Relaxed crystal structures

NbCuP2 (I-42d), relaxed in r2SCAN:
{"group": "I-42d", "cell": {"a": 5.451, "c": 10.743}, "sites": [["Cu", "4a", 0, 0, 0], ["Nb", "4b", 0, 0, 0.5], ["P", "8d", 0.2341, 0.25, 0.125]]}

Cu3NbS4 (I-42m), relaxed in r2SCAN:
{"group": "I-42m", "cell": {"a": 5.32, "c": 10.562}, "sites": [["Nb", "2a", 0, 0, 0], ["Cu", "2b", 0, 0, 0.5], ["Cu", "4d", 0, 0.5, 0.25], ["S", "8i", 0.2513, 0.2513, 0.1268]]}

Cu2AuNbSe4 (P-42m), relaxed in r2SCAN:
{"group": "P-42m", "cell": {"a": 5.713, "c": 5.944}, "sites": [["Nb", "1a", 0, 0, 0], ["Au", "1c", 0, 0, 0.5], ["Cu", "2e", 0.5, 0, 0], ["Se", "4n", 0.2552, 0.2552, 0.2278]]}
